Relaxed structures from a DFT study of Co at the coincidence interface of Cu(111) with Al-terminated α-Al2O3(0001)

They can include metastable forms and reference structures, such as a clean host or a free molecule. Learned potentials proposed many of the starting structures, and made any amorphous part.

A periodic cell (Al32CoCu94O48, net moment 1.9 μB), relaxed in r2SCAN with the first 29 atoms held:
175
Lattice="8.8491 2.1896 0 -6.3208 6.5688 0 0 0 25.072" pbc="T T T"
O 0.329 1.472 20.946
O -5.209 5.547 20.946
O 1.09 8.306 20.946
O -2.054 2.278 20.986
O 4.766 2.576 20.965
O 2.378 3.343 20.965
O -0.176 3.919 20.971
O -2.837 4.761 20.971
O 4.236 5.027 20.965
O 1.584 5.838 20.986
O -0.777 6.645 20.971
O -3.319 7.209 20.986
Al 1.89 1.812 21.514
Al 6.335 2.918 21.514
Al -1.263 5.108 21.515
Al 3.155 6.215 21.514
Cu -2.489 2.88 23.58
Cu 0.013 2.957 23.582
Cu -3.765 5.079 23.582
Cu 1.279 5.161 23.58
Cu -2.58 7.284 23.58
Cu -0.038 7.289 23.582
Cu 2.517 2.939 23.73
Cu 5.046 2.898 23.73
Cu 3.817 5.109 23.73
Cu 1.235 0.764 23.788
Cu 7.571 2.875 23.788
Cu 2.574 7.307 23.788
Cu -1.263 5.108 23.91
Cu -1.249 2.212 0.647
Cu -3.775 6.541 0.648
Cu 1.238 6.564 0.648
Cu 1.249 2.205 0.688
Cu 3.779 2.18 0.661
Cu 6.316 2.163 0.688
Cu -2.556 4.34 0.685
Cu 0.049 4.369 0.684
Cu 2.534 4.392 0.661
Cu 5.072 4.365 0.661
Cu -6.319 6.566 0.73
Cu -1.279 6.609 0.686
Cu 3.818 6.571 0.689
Cu 2.523 1.445 2.718
Cu 0.001 1.458 2.745
Cu 5.05 1.461 2.744
Cu -1.26 3.646 2.723
Cu 1.277 3.644 2.744
Cu 3.794 3.641 2.722
Cu 6.331 3.639 2.718
Cu -5.051 5.827 2.745
Cu -2.526 5.825 2.724
Cu -0.006 5.831 2.725
Cu 2.526 5.839 2.719
Cu 5.053 5.819 2.744
Cu 1.26 8.017 2.744
Cu 1.263 0.718 4.803
Cu -2.525 2.905 4.79
Cu -0.005 2.912 4.793
Cu 2.528 2.911 4.793
Cu 5.055 2.912 4.794
Cu 7.584 2.911 4.805
Cu -3.793 5.1 4.794
Cu -1.267 5.098 4.795
Cu 1.263 5.106 4.793
Cu 3.789 5.097 4.793
Cu -2.536 7.286 4.789
Cu -0.002 7.286 4.792
Cu 2.524 7.288 4.806
Cu 1.257 2.178 6.85
Cu -2.536 4.369 6.848
Cu -0.005 4.364 6.847
Cu -1.267 6.556 6.845
Cu -1.269 2.176 6.878
Cu 3.772 2.178 6.851
Cu 6.319 2.174 6.852
Cu 2.531 4.382 6.858
Cu 5.061 4.356 6.855
Cu -3.798 6.557 6.877
Cu 1.259 6.557 6.883
Cu 3.789 6.558 6.855
Cu 2.525 8.746 6.87
Cu 0.005 1.432 8.927
Cu 5.017 1.454 8.872
Cu -1.3 3.647 8.914
Cu 3.789 3.631 8.905
Cu 1.287 3.657 8.878
Cu -5.074 5.818 8.934
Cu -2.508 5.837 8.916
Cu -0.008 5.788 8.917
Cu 5.057 5.787 8.883
Cu 1.268 8.027 8.935
Cu 2.501 1.439 8.96
Cu 6.333 3.612 8.962
Cu 2.529 5.847 8.969
Cu 0.057 2.964 10.819
Cu -3.774 4.998 10.834
Cu -0.091 7.309 10.823
Cu 2.505 2.928 10.975
Cu 5.039 2.869 10.974
Cu 3.811 5.096 10.979
Cu 1.241 0.693 11.086
Cu -2.525 2.876 11.08
Cu 7.611 2.89 11.108
Cu -1.272 5.089 11.086
Cu 1.261 5.118 11.089
Cu -2.554 7.277 11.078
Cu 2.514 7.309 11.121
Cu -0.825 2.45 12.847
Cu -3.797 6.053 12.847
Cu 3.794 3.635 12.864
Co 0.755 6.836 12.892
Al 1.265 4.368 13.629
Al 5.671 5.487 13.639
Al -1.874 7.663 13.625
Al 2.518 8.746 13.622
O 3.377 2.261 14.344
O 0.76 2.857 14.298
O 5.202 3.968 14.345
O -4.236 4.486 14.305
O -0.309 7.975 14.299
O -1.06 1.159 14.369
O -1.625 3.618 14.353
O 2.812 4.698 14.351
O 0.215 5.554 14.359
O -2.379 6.168 14.355
O -4.793 6.905 14.363
O 2.04 7.249 14.373
Al 1.889 1.837 15.283
Al 6.317 2.906 15.29
Al -1.267 5.111 15.297
Al 3.174 6.196 15.292
Al -0.636 2.554 15.624
Al 3.794 3.646 15.63
Al -3.794 5.843 15.625
Al 0.639 6.926 15.655
O 2.876 0.807 16.544
O 0.52 1.49 16.541
O 7.3 1.895 16.548
O 4.947 2.569 16.535
O 2.288 3.187 16.538
O -0.281 4.088 16.54
O 6.712 4.276 16.545
O -2.642 4.77 16.544
O 4.149 5.18 16.54
O -0.871 6.469 16.549
O 3.556 7.561 16.541
O 1.793 5.857 16.554
Al 0.003 0.001 17.454
Al -3.157 3.283 17.461
Al 1.265 4.375 17.464
Al -1.9 7.662 17.463
Al 1.897 1.824 17.901
Al 6.321 2.919 17.905
Al -1.264 5.108 17.909
Al 3.163 6.201 17.906
O -0.975 1.038 18.757
O 3.45 2.13 18.764
O 0.854 3.016 18.758
O -1.776 3.61 18.766
O 5.279 4.11 18.765
O -4.132 4.32 18.759
O 2.65 4.703 18.767
O 0.289 5.412 18.767
O -2.305 6.301 18.767
O -4.932 6.894 18.755
O 2.118 7.392 18.757
O -0.512 7.987 18.759
Al -0.634 2.554 19.801
Al 3.793 3.648 19.811
Al -3.79 5.841 19.801
Al 0.635 6.93 19.801
Al 4.432 1.1 20.039
Al 1.267 4.37 20.04
Al 5.681 5.476 20.039
Al -6.32 6.568 20.024

A periodic cell (Al32CoCu94O48, net moment 1.9 μB), relaxed in r2SCAN with the first 29 atoms held:
175
Lattice="8.8491 2.1896 0 -6.3208 6.5688 0 0 0 25.072" pbc="T T T"
O 0.329 1.472 20.946
O -5.209 5.547 20.946
O 1.09 8.306 20.946
O -2.054 2.278 20.986
O 4.766 2.576 20.965
O 2.378 3.343 20.965
O -0.176 3.919 20.971
O -2.837 4.761 20.971
O 4.236 5.027 20.965
O 1.584 5.838 20.986
O -0.777 6.645 20.971
O -3.319 7.209 20.986
Al 1.89 1.812 21.514
Al 6.335 2.918 21.514
Al -1.263 5.108 21.515
Al 3.155 6.215 21.514
Cu -2.489 2.88 23.58
Cu 0.013 2.957 23.582
Cu -3.765 5.079 23.582
Cu 1.279 5.161 23.58
Cu -2.58 7.284 23.58
Cu -0.038 7.289 23.582
Cu 2.517 2.939 23.73
Cu 5.046 2.898 23.73
Cu 3.817 5.109 23.73
Cu 1.235 0.764 23.788
Cu 7.571 2.875 23.788
Cu 2.574 7.307 23.788
Cu -1.263 5.108 23.91
Cu -1.25 2.213 0.647
Cu -3.776 6.541 0.647
Cu 1.236 6.564 0.647
Cu 1.248 2.204 0.688
Cu 3.777 2.181 0.66
Cu 6.316 2.163 0.687
Cu -2.557 4.339 0.684
Cu 0.048 4.369 0.685
Cu 2.533 4.393 0.66
Cu 5.07 4.365 0.66
Cu -1.28 6.61 0.685
Cu 3.817 6.572 0.688
Cu 2.529 8.756 0.731
Cu 2.521 1.445 2.716
Cu -0.001 1.459 2.745
Cu 5.048 1.462 2.742
Cu -1.262 3.647 2.723
Cu 1.276 3.643 2.741
Cu 3.791 3.641 2.721
Cu 6.328 3.64 2.716
Cu -5.052 5.828 2.745
Cu -2.528 5.825 2.723
Cu -0.008 5.832 2.724
Cu 2.524 5.839 2.716
Cu 5.05 5.819 2.741
Cu 1.258 8.017 2.744
Cu 1.261 0.719 4.803
Cu -2.528 2.906 4.788
Cu -0.006 2.913 4.792
Cu 2.525 2.91 4.791
Cu 5.051 2.912 4.792
Cu 7.58 2.912 4.803
Cu -3.794 5.1 4.792
Cu -1.269 5.1 4.795
Cu 1.26 5.107 4.789
Cu 3.786 5.098 4.791
Cu -2.539 7.286 4.788
Cu -0.007 7.287 4.792
Cu 2.522 7.289 4.803
Cu 3.769 2.176 6.85
Cu -2.537 4.37 6.848
Cu -0.009 4.366 6.848
Cu -1.271 6.557 6.849
Cu 3.786 6.56 6.85
Cu -1.272 2.179 6.875
Cu 1.253 2.179 6.851
Cu 6.314 2.175 6.851
Cu 2.526 4.381 6.851
Cu 5.057 4.356 6.85
Cu -3.801 6.556 6.875
Cu 1.254 6.559 6.874
Cu 2.521 8.747 6.867
Cu 0.001 1.433 8.93
Cu 5.014 1.454 8.875
Cu -1.301 3.648 8.92
Cu 3.783 3.632 8.894
Cu 1.282 3.657 8.877
Cu -5.08 5.819 8.931
Cu -2.512 5.838 8.922
Cu -0.009 5.79 8.921
Cu 2.523 5.849 8.95
Cu 5.054 5.79 8.876
Cu 1.258 8.027 8.931
Cu 2.495 1.437 8.954
Cu 6.33 3.616 8.954
Cu 0.061 2.966 10.828
Cu -3.781 4.999 10.835
Cu -0.1 7.305 10.832
Cu 2.503 2.921 10.972
Cu 5.04 2.874 10.968
Cu 3.806 5.098 10.961
Cu 1.233 0.691 11.095
Cu -2.537 2.874 11.088
Cu 7.605 2.894 11.097
Cu -1.275 5.088 11.078
Cu 1.277 5.109 11.088
Cu -2.561 7.291 11.082
Cu 2.513 7.311 11.089
Cu -0.834 2.439 12.849
Cu 0.826 6.815 12.849
Co 3.792 3.648 12.88
Cu -3.787 6.057 12.85
Al 4.449 1.119 13.631
Al 1.276 4.342 13.634
Al 5.655 5.479 13.634
Al -6.319 6.566 13.633
O 3.362 2.286 14.342
O 0.751 2.847 14.314
O -1.637 3.61 14.346
O 5.187 3.954 14.343
O -4.227 4.491 14.315
O 2.83 4.701 14.344
O 0.22 5.531 14.346
O -2.373 6.179 14.346
O -0.315 7.981 14.314
O -1.065 1.156 14.37
O -4.783 6.91 14.37
O 2.058 7.254 14.369
Al 1.887 1.838 15.294
Al 6.313 2.901 15.294
Al -1.263 5.107 15.283
Al 3.18 6.203 15.294
Al -0.639 2.552 15.626
Al 3.793 3.647 15.649
Al -3.788 5.845 15.626
Al 0.638 6.925 15.626
O 2.88 0.811 16.543
O 0.519 1.489 16.547
O 7.3 1.891 16.547
O 4.944 2.571 16.545
O 2.285 3.189 16.545
O -0.284 4.085 16.541
O 6.707 4.275 16.543
O -2.638 4.77 16.541
O 4.151 5.183 16.545
O 1.793 5.857 16.543
O -0.868 6.467 16.541
O 3.561 7.563 16.547
Al -3.155 3.285 17.463
Al 1.261 4.381 17.463
Al -6.32 6.567 17.454
Al -1.896 7.657 17.463
Al 1.897 1.825 17.906
Al 6.321 2.917 17.906
Al -1.263 5.108 17.902
Al 3.163 6.202 17.906
O -0.976 1.038 18.757
O 3.451 2.13 18.766
O 0.853 3.018 18.76
O -1.775 3.611 18.765
O 5.28 4.11 18.766
O -4.131 4.32 18.76
O 2.65 4.704 18.766
O 0.289 5.413 18.765
O -2.304 6.3 18.765
O -4.931 6.894 18.757
O 2.118 7.392 18.757
O -0.511 7.985 18.76
Al -0.634 2.554 19.801
Al 3.793 3.648 19.81
Al -3.79 5.84 19.801
Al 0.635 6.93 19.801
Al 4.432 1.1 20.039
Al 1.266 4.37 20.039
Al 5.681 5.476 20.039
Al -6.32 6.568 20.024

A periodic cell (Al32CoCu94O48, net moment 1.8 μB), relaxed in r2SCAN with the first 29 atoms held:
175
Lattice="8.8491 2.1896 0 -6.3208 6.5688 0 0 0 25.072" pbc="T T T"
O 0.329 1.472 20.946
O -5.209 5.547 20.946
O 1.09 8.306 20.946
O -2.054 2.278 20.986
O 4.766 2.576 20.965
O 2.378 3.343 20.965
O -0.176 3.919 20.971
O -2.837 4.761 20.971
O 4.236 5.027 20.965
O 1.584 5.838 20.986
O -0.777 6.645 20.971
O -3.319 7.209 20.986
Al 1.89 1.812 21.514
Al 6.335 2.918 21.514
Al -1.263 5.108 21.515
Al 3.155 6.215 21.514
Cu -2.489 2.88 23.58
Cu 0.013 2.957 23.582
Cu -3.765 5.079 23.582
Cu 1.279 5.161 23.58
Cu -2.58 7.284 23.58
Cu -0.038 7.289 23.582
Cu 2.517 2.939 23.73
Cu 5.046 2.898 23.73
Cu 3.817 5.109 23.73
Cu 1.235 0.764 23.788
Cu 7.571 2.875 23.788
Cu 2.574 7.307 23.788
Cu -1.263 5.108 23.91
Cu -1.25 2.213 0.647
Cu -3.777 6.542 0.647
Cu 1.236 6.565 0.648
Cu 1.248 2.205 0.688
Cu 3.777 2.181 0.66
Cu 6.314 2.164 0.687
Cu -2.559 4.34 0.684
Cu 0.047 4.369 0.685
Cu 2.531 4.394 0.66
Cu 5.07 4.365 0.66
Cu -1.281 6.61 0.685
Cu 3.816 6.572 0.687
Cu 2.528 8.756 0.73
Cu 2.52 1.446 2.718
Cu -0.003 1.459 2.744
Cu 5.046 1.463 2.743
Cu -1.264 3.648 2.722
Cu 1.274 3.645 2.743
Cu 3.79 3.643 2.72
Cu 6.327 3.64 2.716
Cu -5.054 5.829 2.744
Cu -2.528 5.826 2.722
Cu -0.009 5.833 2.723
Cu 2.523 5.841 2.717
Cu 5.048 5.82 2.741
Cu 1.256 8.019 2.744
Cu 1.258 0.721 4.802
Cu -2.53 2.908 4.787
Cu -0.01 2.914 4.79
Cu 2.523 2.912 4.792
Cu 5.049 2.914 4.792
Cu 7.579 2.914 4.804
Cu -3.797 5.101 4.789
Cu -1.271 5.102 4.795
Cu 1.258 5.109 4.79
Cu 3.784 5.099 4.792
Cu -2.541 7.288 4.787
Cu -0.007 7.289 4.792
Cu 2.519 7.292 4.804
Cu -2.542 4.372 6.844
Cu -0.012 4.37 6.845
Cu -1.275 6.562 6.848
Cu 3.782 6.561 6.849
Cu -1.277 2.182 6.876
Cu 1.25 2.182 6.852
Cu 3.768 2.179 6.852
Cu 6.312 2.178 6.851
Cu 2.523 4.382 6.855
Cu 5.055 4.36 6.852
Cu -3.806 6.559 6.874
Cu 1.252 6.561 6.877
Cu 2.518 8.751 6.87
Cu -0.01 1.435 8.93
Cu 5.013 1.46 8.879
Cu 3.779 3.64 8.901
Cu -1.307 3.654 8.915
Cu 1.276 3.662 8.879
Cu -5.084 5.822 8.929
Cu -2.513 5.843 8.916
Cu -0.013 5.795 8.916
Cu 5.05 5.793 8.879
Cu 1.254 8.028 8.933
Co 2.491 1.445 8.965
Cu 6.323 3.62 8.961
Cu 2.522 5.851 8.958
Cu 0.05 2.975 10.824
Cu -3.781 5.009 10.829
Cu -0.106 7.307 10.833
Cu 2.494 2.943 10.982
Cu 5.027 2.875 10.969
Cu 3.812 5.103 10.973
Cu 1.226 0.7 11.095
Cu -2.53 2.882 11.082
Cu 7.598 2.895 11.099
Cu -1.281 5.095 11.087
Cu 1.263 5.123 11.081
Cu -2.566 7.289 11.077
Cu 2.513 7.318 11.092
Cu -0.83 2.434 12.848
Cu -3.789 6.052 12.85
Cu 0.821 6.823 12.849
Cu 3.794 3.649 12.865
Al 1.262 4.352 13.642
Al 5.672 5.488 13.642
Al -6.318 6.566 13.634
Al -1.871 7.666 13.64
O 3.374 2.267 14.344
O 0.758 2.844 14.306
O 5.2 3.972 14.347
O -4.232 4.487 14.307
O 2.81 4.701 14.35
O -0.316 7.987 14.309
O -1.06 1.157 14.373
O -1.624 3.612 14.353
O 0.212 5.54 14.353
O -2.376 6.166 14.354
O -4.782 6.905 14.37
O 2.055 7.255 14.369
Al 1.894 1.835 15.291
Al 6.313 2.906 15.293
Al -1.262 5.106 15.295
Al 3.175 6.199 15.293
Al -0.635 2.551 15.628
Al 3.794 3.647 15.632
Al -3.79 5.842 15.629
Al 0.637 6.928 15.629
O 2.879 0.807 16.547
O 0.522 1.488 16.545
O 7.3 1.893 16.546
O 4.945 2.573 16.541
O 2.288 3.188 16.54
O -0.281 4.084 16.544
O 6.711 4.275 16.547
O -2.639 4.768 16.544
O 4.149 5.181 16.541
O 1.791 5.86 16.548
O -0.868 6.468 16.544
O 3.56 7.561 16.546
Al -3.157 3.282 17.462
Al 1.265 4.379 17.462
Al -6.32 6.567 17.453
Al -1.896 7.66 17.462
Al 1.897 1.824 17.904
Al 6.321 2.918 17.905
Al -1.263 5.107 17.907
Al 3.162 6.202 17.905
O -0.975 1.038 18.757
O 3.451 2.13 18.766
O 0.854 3.017 18.759
O -1.776 3.611 18.767
O 5.28 4.11 18.766
O -4.132 4.32 18.759
O 2.65 4.704 18.766
O 0.29 5.412 18.767
O -2.303 6.3 18.767
O -4.931 6.893 18.757
O 2.118 7.392 18.758
O -0.511 7.987 18.759
Al -0.634 2.554 19.8
Al 3.793 3.648 19.81
Al -3.79 5.84 19.8
Al 0.635 6.93 19.801
Al 4.432 1.1 20.039
Al 1.267 4.37 20.039
Al 5.681 5.476 20.039
Al -6.32 6.568 20.023

A periodic cell (Al32CoCu94O48, net moment 1.9 μB), relaxed in r2SCAN with the first 29 atoms held:
175
Lattice="8.8491 2.1896 0 -6.3208 6.5688 0 0 0 25.072" pbc="T T T"
O 0.329 1.472 20.946
O -5.209 5.547 20.946
O 1.09 8.306 20.946
O -2.054 2.278 20.986
O 4.766 2.576 20.965
O 2.378 3.343 20.965
O -0.176 3.919 20.971
O -2.837 4.761 20.971
O 4.236 5.027 20.965
O 1.584 5.838 20.986
O -0.777 6.645 20.971
O -3.319 7.209 20.986
Al 1.89 1.812 21.514
Al 6.335 2.918 21.514
Al -1.263 5.108 21.515
Al 3.155 6.215 21.514
Cu -2.489 2.88 23.58
Cu 0.013 2.957 23.582
Cu -3.765 5.079 23.582
Cu 1.279 5.161 23.58
Cu -2.58 7.284 23.58
Cu -0.038 7.289 23.582
Cu 2.517 2.939 23.73
Cu 5.046 2.898 23.73
Cu 3.817 5.109 23.73
Cu 1.235 0.764 23.788
Cu 7.571 2.875 23.788
Cu 2.574 7.307 23.788
Cu -1.263 5.108 23.91
Cu -1.247 2.215 0.646
Cu -3.773 6.545 0.647
Cu 1.24 6.568 0.647
Cu 1.252 2.208 0.687
Cu 3.781 2.184 0.66
Cu 6.318 2.166 0.687
Cu -2.555 4.343 0.685
Cu 0.051 4.372 0.684
Cu 2.535 4.396 0.66
Cu 5.074 4.368 0.66
Cu -6.317 6.569 0.729
Cu -1.277 6.613 0.684
Cu 3.821 6.575 0.687
Cu 0.005 1.464 2.742
Cu 2.527 1.451 2.717
Cu 5.054 1.468 2.743
Cu 1.282 3.649 2.742
Cu 3.798 3.648 2.72
Cu 6.335 3.645 2.716
Cu -1.256 3.652 2.721
Cu -5.046 5.834 2.743
Cu -2.521 5.831 2.721
Cu -0.001 5.838 2.722
Cu 2.531 5.845 2.716
Cu 5.056 5.825 2.742
Cu 1.264 8.023 2.743
Cu 1.27 0.727 4.8
Cu -2.518 2.913 4.787
Cu 0.002 2.92 4.789
Cu 2.535 2.92 4.793
Cu 5.06 2.921 4.792
Cu 7.591 2.921 4.801
Cu -3.786 5.109 4.79
Cu -1.26 5.108 4.792
Cu 1.27 5.115 4.788
Cu 3.796 5.106 4.792
Cu -2.53 7.295 4.787
Cu 0.005 7.295 4.79
Cu 2.531 7.297 4.804
Cu 1.264 2.191 6.848
Cu 6.328 2.188 6.848
Cu -2.527 4.379 6.843
Cu 0.003 4.376 6.841
Cu -1.258 6.57 6.843
Cu 0.006 0.002 6.866
Cu -1.26 2.189 6.877
Cu 3.782 2.188 6.852
Cu 2.54 4.394 6.854
Cu 5.069 4.368 6.852
Cu -3.79 6.568 6.872
Cu 1.269 6.569 6.876
Cu 3.798 6.572 6.854
Cu 0.015 1.449 8.932
Cu 5.033 1.469 8.876
Cu 3.8 3.645 8.901
Cu -1.287 3.664 8.914
Cu 1.292 3.674 8.873
Cu -5.063 5.838 8.934
Cu 0.004 5.804 8.91
Cu 5.067 5.803 8.881
Cu -2.498 5.851 8.907
Cu 1.281 8.041 8.923
Cu 2.508 1.454 8.953
Cu 6.343 3.629 8.959
Cu 2.542 5.86 8.964
Cu 0.07 2.988 10.831
Cu -3.749 5.024 10.833
Cu -0.068 7.322 10.819
Cu 2.512 2.948 10.956
Cu 5.055 2.892 10.98
Cu 3.84 5.111 10.981
Cu 1.244 0.711 11.104
Cu -2.503 2.901 11.077
Cu 7.618 2.906 11.093
Cu -1.249 5.119 11.084
Cu 1.29 5.129 11.08
Co -2.535 7.307 11.061
Cu 2.534 7.325 11.094
Cu -0.822 2.437 12.849
Cu 0.817 6.822 12.848
Cu 3.779 3.628 12.864
Cu -3.786 6.073 12.855
Al 1.258 4.351 13.642
Al 5.668 5.486 13.641
Al -1.867 7.664 13.635
Al 2.526 8.754 13.638
O 0.757 2.842 14.306
O 5.196 3.968 14.342
O -4.235 4.486 14.306
O 2.808 4.698 14.345
O -0.315 7.985 14.314
O -1.064 1.158 14.372
O 3.374 2.261 14.351
O -1.626 3.611 14.35
O 0.208 5.539 14.35
O -2.38 6.166 14.357
O -4.788 6.903 14.375
O 2.053 7.252 14.368
Al 1.892 1.833 15.294
Al 6.31 2.906 15.293
Al -1.266 5.105 15.294
Al 3.174 6.197 15.291
Al -0.637 2.55 15.629
Al 3.793 3.645 15.631
Al -3.792 5.84 15.631
Al 0.634 6.928 15.629
O 2.877 0.805 16.549
O 0.52 1.487 16.546
O 7.299 1.892 16.547
O 4.943 2.572 16.542
O 2.286 3.187 16.541
O -0.282 4.083 16.543
O 6.709 4.275 16.546
O -2.641 4.766 16.544
O 4.147 5.179 16.54
O 1.789 5.858 16.546
O -0.87 6.466 16.544
O 3.558 7.559 16.546
Al 1.263 4.378 17.462
Al 5.69 5.471 17.462
Al -1.897 7.659 17.462
Al 2.528 8.756 17.454
Al 1.897 1.823 17.905
Al 6.32 2.917 17.905
Al -1.264 5.107 17.906
Al 3.161 6.201 17.904
O -0.976 1.037 18.758
O 3.45 2.129 18.767
O 0.853 3.017 18.759
O -1.776 3.61 18.767
O 5.279 4.109 18.766
O -4.133 4.319 18.759
O 2.65 4.703 18.765
O 0.289 5.412 18.767
O -2.304 6.299 18.767
O -4.933 6.893 18.758
O 2.117 7.391 18.758
O -0.512 7.986 18.76
Al -0.634 2.553 19.8
Al 3.793 3.648 19.809
Al -3.79 5.84 19.8
Al 0.634 6.93 19.8
Al 4.432 1.099 20.038
Al 1.266 4.369 20.038
Al 5.681 5.476 20.039
Al -6.32 6.568 20.023

A periodic cell (Al32CoCu94O48, net moment 1.9 μB), relaxed in r2SCAN with the first 29 atoms held:
175
Lattice="8.8491 2.1896 0 -6.3208 6.5688 0 0 0 25.072" pbc="T T T"
O 0.329 1.472 20.946
O -5.209 5.547 20.946
O 1.09 8.306 20.946
O -2.054 2.278 20.986
O 4.766 2.576 20.965
O 2.378 3.343 20.965
O -0.176 3.919 20.971
O -2.837 4.761 20.971
O 4.236 5.027 20.965
O 1.584 5.838 20.986
O -0.777 6.645 20.971
O -3.319 7.209 20.986
Al 1.89 1.812 21.514
Al 6.335 2.918 21.514
Al -1.263 5.108 21.515
Al 3.155 6.215 21.514
Cu -2.489 2.88 23.58
Cu 0.013 2.957 23.582
Cu -3.765 5.079 23.582
Cu 1.279 5.161 23.58
Cu -2.58 7.284 23.58
Cu -0.038 7.289 23.582
Cu 2.517 2.939 23.73
Cu 5.046 2.898 23.73
Cu 3.817 5.109 23.73
Cu 1.235 0.764 23.788
Cu 7.571 2.875 23.788
Cu 2.574 7.307 23.788
Cu -1.263 5.108 23.91
Cu -1.251 2.211 0.647
Cu -3.777 6.54 0.647
Cu 1.235 6.563 0.647
Cu 1.247 2.203 0.688
Cu 3.776 2.179 0.66
Cu 6.314 2.162 0.687
Cu -2.558 4.338 0.684
Cu 0.046 4.367 0.685
Cu 2.531 4.391 0.659
Cu 5.069 4.364 0.661
Cu -1.282 6.609 0.685
Cu 3.816 6.57 0.687
Cu 2.528 8.754 0.729
Cu 2.518 1.442 2.717
Cu -0.004 1.454 2.744
Cu 5.045 1.459 2.743
Cu -1.265 3.644 2.722
Cu 1.273 3.64 2.742
Cu 3.788 3.638 2.72
Cu 6.326 3.636 2.717
Cu -5.056 5.825 2.742
Cu -2.53 5.822 2.722
Cu -0.01 5.829 2.723
Cu 2.522 5.836 2.715
Cu 5.048 5.817 2.742
Cu 1.255 8.015 2.743
Cu 1.256 0.713 4.802
Cu -2.532 2.901 4.789
Cu -0.011 2.907 4.79
Cu 2.522 2.905 4.792
Cu 5.047 2.907 4.792
Cu 7.577 2.907 4.805
Cu -3.799 5.097 4.791
Cu -1.273 5.095 4.794
Cu 1.257 5.103 4.788
Cu 3.784 5.093 4.789
Cu -2.543 7.282 4.788
Cu -0.009 7.282 4.791
Cu 2.518 7.284 4.801
Cu 1.249 2.171 6.847
Cu -2.546 4.365 6.845
Cu -0.014 4.36 6.841
Cu 2.523 4.376 6.85
Cu -1.276 6.552 6.846
Cu 3.782 6.553 6.848
Cu -1.277 2.172 6.877
Cu 3.765 2.171 6.852
Cu 6.308 2.169 6.853
Cu 5.052 4.349 6.853
Cu -3.807 6.554 6.876
Cu 1.25 6.552 6.875
Cu 2.515 8.737 6.866
Cu -0.006 1.418 8.925
Cu 5.008 1.448 8.877
Cu -1.311 3.644 8.913
Cu 3.777 3.625 8.901
Cu 1.275 3.651 8.871
Cu -5.083 5.81 8.927
Cu -2.52 5.835 8.914
Cu -0.016 5.781 8.914
Cu 5.044 5.781 8.878
Cu 1.251 8.016 8.933
Cu 2.487 1.438 8.962
Cu 6.326 3.609 8.964
Cu 2.518 5.84 8.955
Co 0.036 2.943 10.825
Cu -3.785 4.993 10.832
Cu -0.113 7.29 10.83
Cu 2.485 2.931 10.986
Cu 5.023 2.858 10.971
Cu 3.801 5.089 10.969
Cu 1.232 0.688 11.095
Cu -2.539 2.864 11.083
Cu 7.599 2.877 11.105
Cu -1.291 5.08 11.079
Cu 1.25 5.108 11.081
Cu -2.572 7.28 11.075
Cu 2.513 7.304 11.085
Cu -3.786 6.046 12.849
Cu 0.832 6.836 12.847
Cu -0.841 2.445 12.856
Cu 3.794 3.641 12.864
Al 0.004 0.002 13.635
Al 1.261 4.351 13.637
Al 5.67 5.489 13.643
Al -1.871 7.668 13.64
O 3.374 2.267 14.346
O 0.758 2.848 14.316
O 5.199 3.972 14.346
O -4.232 4.489 14.306
O 2.81 4.703 14.346
O 0.212 5.543 14.347
O -0.315 7.99 14.307
O -1.06 1.16 14.374
O -1.626 3.611 14.356
O -2.375 6.166 14.352
O -4.779 6.908 14.368
O 2.057 7.259 14.371
Al 1.894 1.836 15.293
Al 6.313 2.908 15.294
Al -1.26 5.108 15.293
Al 3.175 6.199 15.292
Al -0.633 2.552 15.633
Al 3.793 3.648 15.631
Al -3.789 5.843 15.629
Al 0.637 6.929 15.627
O 2.88 0.807 16.547
O 0.523 1.487 16.548
O 7.3 1.894 16.546
O 4.945 2.574 16.541
O 2.289 3.188 16.542
O -0.281 4.087 16.545
O 6.712 4.276 16.548
O -2.638 4.769 16.543
O 4.149 5.182 16.54
O 1.791 5.861 16.546
O -0.868 6.47 16.543
O 3.56 7.562 16.545
Al -3.157 3.283 17.462
Al 1.266 4.38 17.462
Al -6.319 6.567 17.454
Al -1.895 7.661 17.462
Al 1.898 1.824 17.905
Al 6.321 2.918 17.905
Al -1.262 5.108 17.906
Al 3.163 6.202 17.904
O -0.975 1.038 18.758
O 3.451 2.13 18.766
O 0.854 3.018 18.76
O -1.775 3.611 18.767
O 5.28 4.111 18.766
O -4.132 4.32 18.759
O 2.651 4.705 18.766
O 0.29 5.413 18.767
O -2.303 6.3 18.767
O -4.931 6.894 18.758
O 2.118 7.392 18.757
O -0.511 7.987 18.759
Al -0.634 2.554 19.8
Al 3.793 3.648 19.809
Al -3.79 5.84 19.8
Al 0.635 6.93 19.8
Al 4.432 1.1 20.038
Al 1.267 4.37 20.038
Al 5.681 5.476 20.039
Al -6.32 6.568 20.023
